Relaxed structures: FeSn with Ga on 1 of 12 Sn sites

The cell and atoms relaxed within their starting symmetry. The learned potential PET-MAD chose the sites of any additives.

The crystal (Fe12GaSn11), relaxed in r2SCAN:
{"group": "C2", "cell": {"a": 10.394, "b": 9.145, "c": 10.398, "beta": 118.95}, "sites": [["Fe", "4c", 0.0006, 0.3745, 0.751], ["Fe", "4c", 0.0012, 0.8768, 0.7545], ["Fe", "4c", 0.1237, 0.1219, 0.8768], ["Fe", "4c", 0.125, 0.6253, 0.3744], ["Fe", "4c", 0.2464, 0.8766, 0.9989], ["Fe", "4c", 0.2499, 0.8748, 0.4996], ["Ga", "2a", 0, 0.9586, 0], ["Sn", "2a", 0, 0.2832, 0], ["Sn", "2b", 0, 0.456, 0.5], ["Sn", "2b", 0, 0.7922, 0.5], ["Sn", "4c", 0.1251, 0.1248, 0.3742], ["Sn", "4c", 0.1254, 0.6252, 0.8755], ["Sn", "4c", 0.2433, 0.7957, 0.2424], ["Sn", "4c", 0.2492, 0.4593, 0.2484]]}
